Relaxed structures from a DFT study of a regular Ge-Ge bond near the interface of GeO2 on Ge(001)

They can include metastable forms and reference structures, such as a clean host or a free molecule. Learned potentials proposed many of the starting structures, and made any amorphous part.

A reaction's end (Ge124H7O63, charge +1), relaxed in HSE06:
194
Lattice="11.3532 0 0 0 11.3532 0 0.4811 -0.3806 28.5721" pbc="T T T"
O 5.003 4.845 0.146
H 4.328 9.295 0.075
O 5.799 0.551 0.587
O 8.578 8.238 0.821
O 3.157 2.828 0.861
H 11.159 5.429 1.037
Ge 7.202 1.355 1.327
Ge 2.024 7.428 1.298
Ge 9.763 9.476 1.33
Ge 1.966 1.651 1.457
Ge 4.275 4.029 1.532
Ge 10.185 4.361 1.536
Ge 3.853 9.165 1.505
Ge 7.451 7.113 1.662
Ge 0.19 8.391 2.669
Ge 3.044 11.176 2.72
Ge 8.599 11.186 2.666
Ge 0.174 2.748 2.764
Ge 5.908 2.78 2.84
Ge 2.937 5.634 2.761
Ge 5.731 8.35 2.865
Ge 8.738 5.592 3.03
Ge 10.068 1.261 4.096
Ge 4.483 1.25 4.167
Ge 1.545 4.194 4.201
Ge 1.518 9.874 4.158
Ge 7.18 9.854 4.179
Ge 7.257 4.163 4.319
Ge 4.392 6.906 4.285
Ge 10.212 7.04 4.274
Ge 3.017 2.722 5.535
Ge 8.707 2.686 5.604
Ge 2.958 8.421 5.584
Ge 8.67 8.451 5.571
Ge 0.11 11.254 5.596
Ge 5.81 5.54 5.713
Ge 0.196 5.579 5.69
Ge 5.849 11.251 5.665
Ge 1.569 1.331 6.972
Ge 10.099 4.133 7.035
Ge 7.267 7.019 7.014
Ge 4.397 9.818 7.022
Ge 10.06 9.843 7.038
Ge 7.283 1.307 7.058
Ge 4.391 4.098 7.065
Ge 1.603 7.002 7.074
Ge 2.977 -0.093 8.399
Ge 0.181 2.731 8.442
Ge 8.665 5.575 8.413
Ge 5.837 8.414 8.443
Ge 11.489 8.411 8.437
Ge 8.676 -0.105 8.488
Ge 5.843 2.709 8.458
Ge 3.007 5.561 8.477
Ge 4.397 1.298 9.848
Ge 7.257 4.167 9.838
Ge 1.577 9.832 9.82
Ge 10.125 1.312 9.874
Ge 1.578 4.143 9.892
Ge 4.441 6.984 9.877
Ge 10.069 6.983 9.851
Ge 7.239 9.83 9.889
Ge 8.698 2.77 11.235
Ge 2.998 8.433 11.243
Ge 0.196 -0.128 11.269
Ge 5.786 -0.114 11.279
Ge 3.019 2.72 11.298
Ge 5.842 5.544 11.286
Ge 11.493 5.582 11.267
Ge 8.66 8.394 11.292
Ge 7.217 1.379 12.593
Ge 1.579 7.015 12.647
Ge 1.622 1.257 12.706
Ge 4.423 4.151 12.733
Ge 10.1 4.161 12.697
Ge 7.227 6.973 12.707
Ge 4.366 9.836 12.729
Ge 10.132 9.806 12.679
Ge 8.645 -0.062 13.916
Ge 11.574 2.715 14.043
Ge 5.857 2.721 14.137
Ge 2.958 5.6 14.078
Ge 8.666 5.575 14.113
Ge 5.732 8.351 14.102
Ge 11.575 8.408 14.144
Ge 3.017 -0.099 14.247
Ge 10.039 1.337 15.347
Ge 7.214 9.874 15.278
Ge 1.637 4.104 15.484
Ge 10.22 6.87 15.513
Ge 4.528 1.275 15.647
Ge 7.253 4.176 15.555
Ge 4.264 7.011 15.61
Ge 1.651 9.746 15.713
H 10.11 9.806 16.417
Ge 8.875 8.634 16.496
Ge 11.198 11.084 16.72
Ge 8.922 2.919 16.808
Ge 6.008 -0.209 16.921
Ge 3.345 3.033 16.912
Ge 11.378 5.225 16.907
Ge 5.64 5.463 16.868
O 10.105 4.093 17.342
Ge 2.991 8.375 17.311
O 4.497 4.257 17.498
H 6.951 0.624 17.786
O 6.403 6.467 18.13
H 0.613 5.654 18.228
O 8.452 8.87 18.174
O 8.442 2.171 18.334
O 10.777 0.147 18.367
O 2.54 2.447 18.37
Ge 4.712 9.732 18.419
O 2.108 7.417 18.58
O 10.694 7.487 19.303
O 3.957 11.068 19.281
O 6.748 3.925 19.561
O 5.56 8.744 19.619
O 1.095 9.718 19.614
Ge 6.367 7.204 19.723
Ge 9.222 8.373 19.667
Ge 8.238 3.027 19.838
Ge 0.968 7.987 19.794
Ge 11.089 10.768 19.927
Ge 2.609 2.944 20.045
O 9.631 3.996 20.187
O 3.85 4.141 20.26
O 1.105 3.725 20.4
O 7.979 7.425 20.402
O 9.726 9.824 20.501
Ge 5.498 4.404 20.705
Ge 3.977 0.229 20.939
O 5.611 6.134 20.879
O 11.541 0.679 20.984
O 2.87 1.559 21.059
O 8.022 1.92 21.16
O 5.595 0.731 21.334
Ge 10.974 3.885 21.292
O 1.217 7.617 21.471
O 3.528 10.223 21.912
Ge 6.567 1.932 22.128
O 10.945 5.42 22.059
O 5.883 3.542 22.169
O 10.721 2.727 22.556
O 5.687 8.394 22.596
Ge 11.282 1.085 22.665
Ge 0.434 6.734 22.782
Ge 4.443 9.492 23.201
O 10.117 -0.024 23.268
O 3.419 2.885 23.648
O 10.445 7.535 23.607
O 1.337 1.006 23.683
O 7.709 6.419 23.709
O 6.966 1.554 23.758
Ge 6.123 7.17 23.793
O 1.73 6.272 23.853
O 4.681 6.144 23.981
H 3.944 3.579 24.056
O 3.254 8.625 24.132
O 5.061 10.826 24.135
Ge 2.123 2.256 24.617
Ge 9.239 6.714 24.61
Ge 3.195 6.936 24.56
O 7.944 10.396 24.612
Ge 6.575 0.12 24.661
Ge 9.547 -0.273 24.907
O 0.983 3.535 24.91
O 10.052 5.247 25.104
O 6.049 8.231 25.186
O 10.456 9.783 25.61
H 9.538 0.995 25.735
O 2.816 1.533 26.042
Ge 11.23 4.307 25.994
O 8.732 7.616 26.029
O 6.42 0.668 26.308
O 3.07 6.684 26.282
Ge 7.1 8.009 26.544
O 1.682 10.235 26.472
O 10.367 3.015 26.805
O 0.487 7.756 26.94
Ge 11.537 9.464 26.912
Ge 2.663 0.165 27.092
O 0.833 5.121 27.217
O 6.403 6.606 27.295
Ge 1.735 6.623 27.435
O 6.901 9.451 27.503
O 4.198 10.772 27.468
Ge 5.935 10.929 27.566
O 8.106 4.336 27.687
Ge 9.351 3.22 28.226
Ge 6.945 5.41 28.449
O 1.795 0.655 28.522
O 10.841 9.916 28.453
O 8.617 1.651 28.559

A reaction's end (Ge124H7O63, charge +1), relaxed in HSE06:
194
Lattice="11.3532 0 0 0 11.3532 0 0.4811 -0.3806 28.5721" pbc="T T T"
O 5.011 4.832 0.119
H 4.346 9.283 0.07
O 5.799 0.542 0.578
O 3.154 2.83 0.836
O 8.569 8.233 0.796
H 11.154 5.428 1.032
Ge 7.197 1.359 1.322
Ge 2.023 7.442 1.295
Ge 9.754 9.477 1.29
Ge 1.966 1.653 1.443
Ge 4.273 4.029 1.512
Ge 10.185 4.361 1.54
Ge 3.86 9.172 1.499
Ge 7.447 7.115 1.661
Ge 0.181 8.406 2.65
Ge 8.603 11.189 2.645
Ge 2.939 5.636 2.745
Ge 3.045 11.183 2.711
Ge 0.178 2.747 2.76
Ge 5.903 2.785 2.83
Ge 5.732 8.354 2.866
Ge 8.736 5.596 3.027
Ge 10.069 1.259 4.087
Ge 1.516 9.879 4.145
Ge 4.484 1.256 4.16
Ge 1.55 4.198 4.192
Ge 7.189 9.861 4.169
Ge 7.254 4.165 4.312
Ge 4.39 6.906 4.277
Ge 10.213 7.049 4.26
Ge 3.021 2.728 5.529
Ge 8.708 2.689 5.595
Ge 2.956 8.424 5.574
Ge 8.678 8.46 5.564
Ge 0.11 11.255 5.588
Ge 5.81 5.543 5.708
Ge 0.2 5.588 5.677
Ge 5.855 11.258 5.655
Ge 1.57 1.335 6.96
Ge 10.102 4.141 7.022
Ge 7.272 7.027 7
Ge 4.4 9.823 7.008
Ge 10.066 9.846 7.041
Ge 7.287 1.312 7.054
Ge 4.394 4.101 7.063
Ge 1.604 7.007 7.069
Ge 2.978 -0.088 8.386
Ge 0.185 2.738 8.427
Ge 8.67 5.586 8.402
Ge 0.144 8.414 8.443
Ge 5.845 8.421 8.427
Ge 8.679 -0.097 8.486
Ge 5.849 2.714 8.458
Ge 3.009 5.566 8.472
Ge 4.394 1.3 9.839
Ge 7.266 4.18 9.83
Ge 1.591 9.839 9.822
Ge 10.133 1.325 9.864
Ge 1.579 4.144 9.885
Ge 4.453 6.992 9.86
Ge 10.071 6.986 9.854
Ge 7.239 9.834 9.884
Ge 8.712 2.79 11.226
Ge 3.03 8.443 11.239
Ge 0.199 -0.117 11.26
Ge 5.777 -0.113 11.272
Ge 3.02 2.723 11.293
Ge 5.848 5.559 11.276
Ge 11.495 5.575 11.268
Ge 8.663 8.405 11.291
Ge 7.215 1.393 12.552
Ge 1.599 7.019 12.613
Ge 1.627 1.26 12.705
Ge 4.43 4.161 12.72
Ge 10.104 4.164 12.722
Ge 7.225 6.984 12.707
Ge 10.132 9.829 12.671
Ge 4.385 9.836 12.758
Ge 8.626 -0.027 13.89
Ge 5.877 2.732 14.11
Ge 11.57 2.691 14.065
Ge 2.963 5.607 14.065
Ge 8.668 5.607 14.118
Ge 0.252 8.412 14.093
Ge 5.782 8.378 14.147
Ge 2.998 -0.113 14.258
Ge 7.32 9.862 15.326
Ge 10.059 1.276 15.367
Ge 1.637 4.112 15.474
Ge 7.273 4.175 15.546
Ge 10.193 6.967 15.478
Ge 4.544 1.276 15.6
Ge 4.269 7.011 15.606
Ge 1.557 9.791 15.728
Ge 9.216 8.937 16.522
Ge 10.884 10.794 16.716
Ge 8.969 2.926 16.791
Ge 11.358 5.291 16.828
Ge 6.032 -0.194 16.89
Ge 3.363 3.024 16.87
Ge 5.639 5.446 16.859
O 10.118 4.139 17.339
Ge 2.963 8.408 17.268
O 4.484 4.256 17.504
H 6.915 0.648 17.812
H 0.59 5.781 18.141
O 6.401 6.409 18.156
O 8.561 8.688 18.174
O 8.466 2.211 18.339
O 2.621 2.352 18.328
O 10.684 0.162 18.353
Ge 4.714 9.733 18.362
O 2.118 7.503 18.676
O 3.914 11.011 19.275
O 6.672 3.895 19.555
O 5.557 8.738 19.58
O 0.96 9.784 19.647
Ge 6.304 7.175 19.715
Ge 8.191 3.052 19.826
O 10.693 7.403 19.769
Ge 9.103 8.416 19.767
Ge 10.955 10.861 19.924
Ge 2.586 2.872 19.982
Ge 1.115 8.105 19.95
O 1.022 3.596 20.208
O 9.533 4.094 20.23
O 3.763 4.115 20.295
H 10.651 6.603 20.375
O 7.902 7.418 20.475
O 9.646 9.855 20.558
Ge 5.424 4.381 20.697
Ge 3.957 0.194 20.918
O 5.537 6.113 20.873
O 11.376 0.771 20.998
O 2.818 1.504 21.032
O 8.007 1.944 21.157
Ge 10.981 3.917 21.18
O 5.571 0.723 21.303
O 11.15 5.605 21.65
O 1.347 7.786 21.629
O 3.517 10.187 21.904
Ge 6.537 1.922 22.109
O 5.837 3.526 22.16
O 10.793 2.904 22.566
O 5.676 8.356 22.585
Ge 11.212 1.205 22.686
Ge 0.501 6.747 22.794
Ge 4.428 9.451 23.192
O 9.983 0.195 23.324
O 10.433 7.457 23.539
O 3.4 2.858 23.611
O 1.281 1.029 23.667
O 6.922 1.535 23.741
O 7.717 6.39 23.698
Ge 6.129 7.141 23.787
O 1.745 6.188 23.857
H 3.981 3.501 24.029
O 4.699 6.101 23.987
O 3.246 8.565 24.12
O 5.043 10.786 24.124
Ge 2.124 2.237 24.611
Ge 9.239 6.68 24.607
Ge 3.214 6.882 24.573
O 7.929 10.387 24.619
Ge 6.549 0.101 24.651
O 1.012 3.527 24.944
Ge 9.511 -0.249 24.956
O 10.093 5.22 25.042
O 6.065 8.212 25.17
O 10.509 9.792 25.501
H 9.473 0.93 25.902
O 2.84 1.492 26.008
Ge 11.236 4.292 26.007
O 8.752 7.614 26.006
O 6.393 0.661 26.292
O 3.075 6.63 26.286
Ge 7.114 8.003 26.534
O 1.692 10.218 26.458
O 10.355 3.007 26.799
O 0.502 7.741 26.844
Ge 11.535 9.447 26.852
Ge 2.668 0.146 27.086
O 0.808 5.127 27.233
O 6.422 6.598 27.275
Ge 1.728 6.624 27.438
O 6.92 9.453 27.478
O 4.199 10.746 27.461
Ge 5.934 10.921 27.561
O 8.126 4.356 27.675
Ge 9.349 3.222 28.232
Ge 6.948 5.408 28.448
O 10.801 9.887 28.377
O 1.794 0.654 28.504
O 8.595 1.66 28.542
